Relaxed point defects in Hf5Si4 (Pnma)

Each is one defect in a periodic cell, named by the atoms that it adds and removes. Nearby atoms may have rearranged, and its site needn't be the most stable one. Unless it was free, the lattice is the bulk crystal's, which may come from another functional.

One Hf vacancy (Hf39Si32), relaxed in r2SCAN:
71
Lattice="-6.8382 0 6.9791 0 0 13.9583 0 13.3299 27.9165" pbc="T T T"
Hf -0.027 1.274 4.759
Si -5.641 0.433 7.211
Hf -1.105 1.664 8.206
Hf -4.574 1.701 9.2
Si -2.281 0.531 10.236
Hf -2.297 3.332 10.485
Hf -0.023 1.248 11.682
Hf -0.023 5.417 11.682
Hf -3.418 1.305 12.744
Si -1.351 3.332 13.01
Hf -5.7 3.332 13.959
Si -5.655 0.513 14.194
Si -3.106 3.332 14.716
Hf -0.99 1.715 15.181
Hf -0.99 4.95 15.181
Hf -4.516 1.673 16.237
Hf -4.516 4.992 16.237
Si -6.564 3.332 16.716
Si -2.231 0.524 17.208
Si -2.231 6.141 17.208
Hf -2.305 3.332 17.473
Si -4.87 3.332 18.465
Hf -0.027 5.39 18.717
Hf -3.449 1.263 19.682
Hf -3.449 5.402 19.682
Si -1.41 3.332 19.995
Si -1.178 7.179 20.721
Si -5.641 6.232 21.169
Si -3.179 3.332 21.648
Hf -1.105 5.001 22.164
Hf -3.411 7.954 22.164
Hf -4.574 4.964 23.158
Si -2.023 9.997 23.478
Si -6.588 3.332 23.831
Si -2.281 6.134 24.194
Si -4.595 7.154 24.637
Si -0.294 9.997 25.174
Si -4.806 3.332 25.412
Hf -2.309 8.296 25.652
Hf -3.418 5.36 26.703
Hf -5.726 8.309 26.683
Si -3.697 9.997 27.139
Si -1.164 7.163 27.706
Hf -1.132 9.997 27.921
Si -5.655 6.152 28.152
Si -5.435 9.997 28.85
Hf -3.398 7.945 29.141
Hf -3.398 12.05 29.141
Hf -6.822 7.959 30.167
Si -2.018 9.997 30.451
Hf -4.551 9.997 31.377
Si -4.587 7.188 31.606
Si -4.587 12.807 31.606
Si -0.277 9.997 32.166
Hf -2.31 8.315 32.62
Hf -2.31 11.68 32.62
Hf -5.741 8.331 33.649
Hf -5.741 11.664 33.649
Si -3.698 9.997 34.126
Si -1.178 12.816 34.679
Hf -1.129 9.997 34.902
Si -5.441 9.997 35.833
Hf -3.411 12.04 36.123
Hf -6.825 7.964 37.151
Hf -6.825 12.031 37.151
Hf -4.549 9.997 38.361
Si -4.595 12.841 38.595
Hf -2.309 11.698 39.61
Hf -5.726 11.686 40.641
Si -1.164 12.832 41.664
Hf -6.822 12.036 44.125

One Si vacancy (Hf40Si31), relaxed in r2SCAN:
71
Lattice="-6.8382 0 6.9791 0 0 13.9583 0 13.3299 27.9165" pbc="T T T"
Hf -0.032 1.261 4.665
Hf -1.122 1.647 8.174
Hf -4.603 1.538 9.033
Si -2.294 0.527 10.215
Hf -2.313 3.317 10.432
Hf -0.058 1.319 11.638
Hf -0.026 5.401 11.675
Hf -3.479 1.289 12.678
Si -1.412 3.334 12.974
Hf -5.714 3.325 13.898
Si -5.672 0.51 14.148
Si -3.132 3.315 14.689
Hf -1.048 1.618 15.12
Hf -1.122 5.022 15.167
Hf -4.539 1.66 16.191
Hf -4.522 5.018 16.19
Si -6.569 3.34 16.656
Si -2.269 0.525 17.189
Si -2.255 6.156 17.227
Hf -2.294 3.33 17.425
Si -4.838 3.338 18.362
Hf -0.023 5.361 18.656
Hf -3.435 1.31 19.668
Hf -3.449 5.389 19.687
Si -1.412 3.321 19.955
Si -1.167 7.186 20.721
Hf -5.725 3.381 20.866
Si -5.683 6.167 21.138
Si -3.17 3.324 21.664
Hf -1.128 5.002 22.143
Hf -3.395 7.978 22.17
Hf -4.535 5.018 23.176
Si -1.969 9.977 23.515
Si -6.556 3.304 23.59
Si -2.263 6.153 24.198
Si -4.565 7.181 24.636
Si -4.846 3.289 25.294
Si -0.241 10.104 25.262
Hf -2.276 8.327 25.663
Hf -3.457 5.357 26.652
Hf -5.721 8.314 26.69
Si -3.688 9.991 27.167
Si -1.149 7.206 27.715
Hf -1.123 10.019 27.954
Si -5.689 6.13 28.105
Si -5.435 9.994 28.874
Hf -3.393 7.961 29.155
Hf -3.44 12.03 29.176
Hf -6.811 7.957 30.181
Hf -0.054 12.005 30.226
Si -2.034 9.994 30.474
Hf -4.556 10.038 31.422
Si -4.599 7.19 31.623
Si -4.625 12.853 31.683
Si -0.289 9.987 32.177
Hf -2.338 8.331 32.648
Hf -2.312 11.7 32.64
Hf -5.729 8.362 33.676
Hf -5.695 11.923 33.891
Si -3.716 10.043 34.141
Si -1.119 12.799 34.67
Hf -1.123 9.991 34.92
Si -5.421 10.032 35.872
Hf -3.274 11.975 36.178
Hf -6.806 7.97 37.159
Hf -4.533 9.974 38.39
Si -4.609 12.791 38.546
Hf -2.339 11.691 39.605
Hf -5.711 11.666 40.628
Si -1.25 12.795 41.681
Hf -6.806 12.05 44.145
